Relaxed surfaces of TbPtGe (Pnma)

Miller indices refer to the conventional cell with roughly a = 7.0 Å, b = 4.3 Å, c = 7.5 Å. A slab's termination, or an adsorbate's site, needn't be the most stable one. Unless it was free, the lattice is the bulk crystal's, which may come from another functional.

A (101) slab (8 Ge, 8 Pt and 8 Tb atoms), relaxed in RPBE:
24
Lattice="4.423 0 0 0 10.5061 0 0 0 23.7474" pbc="T T F"
Ge 3.317 2.319 7.802
Tb 1.106 4.334 7.773
Tb 3.317 9.648 7.85
Ge 3.317 6.387 8.166
Pt 1.106 7.596 8.153
Pt 1.106 1.322 8.592
Ge 1.106 9.52 9.824
Pt 3.317 4.348 9.903
Ge 1.106 3.271 10.688
Tb 3.317 1.156 10.779
Tb 1.106 6.418 10.792
Pt 3.317 8.692 10.893
Pt 1.106 1.814 12.854
Tb 3.317 4.088 12.956
Tb 1.106 9.35 12.969
Ge 3.317 7.235 13.059
Pt 1.106 6.159 13.845
Ge 3.317 0.986 13.923
Pt 3.317 9.184 15.155
Pt 3.317 2.91 15.594
Ge 1.106 4.119 15.582
Tb 1.106 0.858 15.898
Ge 1.106 8.187 15.946
Tb 3.317 6.172 15.974

A (101) slab with C added as an adsorbate (1 C, 16 Ge, 16 Pt and 16 Tb atoms), relaxed in RPBE with the first 24 atoms held:
49
Lattice="8.8461 0 0 0 10.5061 0 0 0 23.7474" pbc="T T F"
Tb 1.106 4.334 6.523
Tb 5.529 4.334 6.523
Ge 3.317 2.319 6.552
Ge 7.74 2.319 6.552
Tb 3.317 9.648 6.6
Tb 7.74 9.648 6.6
Ge 3.317 6.387 6.916
Ge 7.74 6.387 6.916
Pt 1.106 7.596 6.903
Pt 5.529 7.596 6.903
Pt 1.106 1.322 7.342
Pt 5.529 1.322 7.342
Ge 1.106 9.52 8.574
Ge 5.529 9.52 8.574
Pt 3.317 4.348 8.653
Pt 7.74 4.348 8.653
Ge 1.106 3.271 9.438
Ge 5.529 3.271 9.438
Tb 3.317 1.156 9.529
Tb 7.74 1.156 9.529
Tb 1.106 6.418 9.542
Tb 5.529 6.418 9.542
Pt 3.317 8.692 9.643
Pt 7.74 8.692 9.643
Pt 1.106 1.807 11.582
Pt 5.529 1.872 11.658
Tb 3.254 4.106 11.673
Tb 7.804 4.106 11.673
Tb 1.106 9.365 11.714
Ge 3.317 7.264 11.819
Ge 7.74 7.264 11.819
Tb 5.529 9.354 11.759
Pt 5.529 6.135 12.512
Pt 1.106 6.187 12.596
Ge 3.306 1.007 12.685
Ge 7.752 1.007 12.686
Pt 3.315 9.218 13.935
Pt 7.742 9.218 13.935
Ge 5.529 3.992 14.006
Pt 3.27 2.984 14.357
Pt 7.788 2.984 14.357
Ge 1.106 4.265 14.446
Tb 1.106 0.882 14.663
Tb 5.529 0.923 14.656
Tb 3.454 6.193 14.734
Tb 7.603 6.193 14.735
Ge 1.106 8.149 14.659
Ge 5.529 8.333 14.865
C 1.106 6.211 15.093

A (101) slab with C added as an adsorbate (1 C, 16 Ge, 16 Pt and 16 Tb atoms), relaxed in RPBE with the first 24 atoms held:
49
Lattice="8.8461 0 0 0 10.5061 0 0 0 23.7474" pbc="T T F"
Tb 1.106 4.334 6.523
Tb 5.529 4.334 6.523
Ge 3.317 2.319 6.552
Ge 7.74 2.319 6.552
Tb 3.317 9.648 6.6
Tb 7.74 9.648 6.6
Ge 3.317 6.387 6.916
Ge 7.74 6.387 6.916
Pt 1.106 7.596 6.903
Pt 5.529 7.596 6.903
Pt 1.106 1.322 7.342
Pt 5.529 1.322 7.342
Ge 1.106 9.52 8.574
Ge 5.529 9.52 8.574
Pt 3.317 4.348 8.653
Pt 7.74 4.348 8.653
Ge 1.106 3.271 9.438
Ge 5.529 3.271 9.438
Tb 3.317 1.156 9.529
Tb 7.74 1.156 9.529
Tb 1.106 6.418 9.542
Tb 5.529 6.418 9.542
Pt 3.317 8.692 9.643
Pt 7.74 8.692 9.643
Pt 1.114 1.875 11.672
Pt 5.521 1.874 11.671
Tb 3.318 4.034 11.652
Tb 7.74 4.113 11.672
Tb 1.133 9.364 11.722
Tb 5.501 9.364 11.722
Ge 3.317 7.212 11.784
Ge 7.74 7.319 11.891
Ge 7.74 0.984 12.604
Pt 1.115 6.155 12.598
Pt 5.52 6.156 12.599
Ge 3.317 0.974 12.673
Pt 3.317 9.11 13.852
Pt 7.74 9.261 13.925
Ge 1.065 3.98 14.017
Ge 5.57 3.981 14.018
Pt 7.74 2.869 14.43
Pt 3.317 2.984 14.464
Tb 3.317 6.106 14.663
Tb 7.741 6.132 14.683
Ge 1.107 8.145 14.673
Ge 5.528 8.144 14.673
Tb 1.235 0.837 14.764
Tb 5.4 0.837 14.764
C 7.74 0.765 14.816
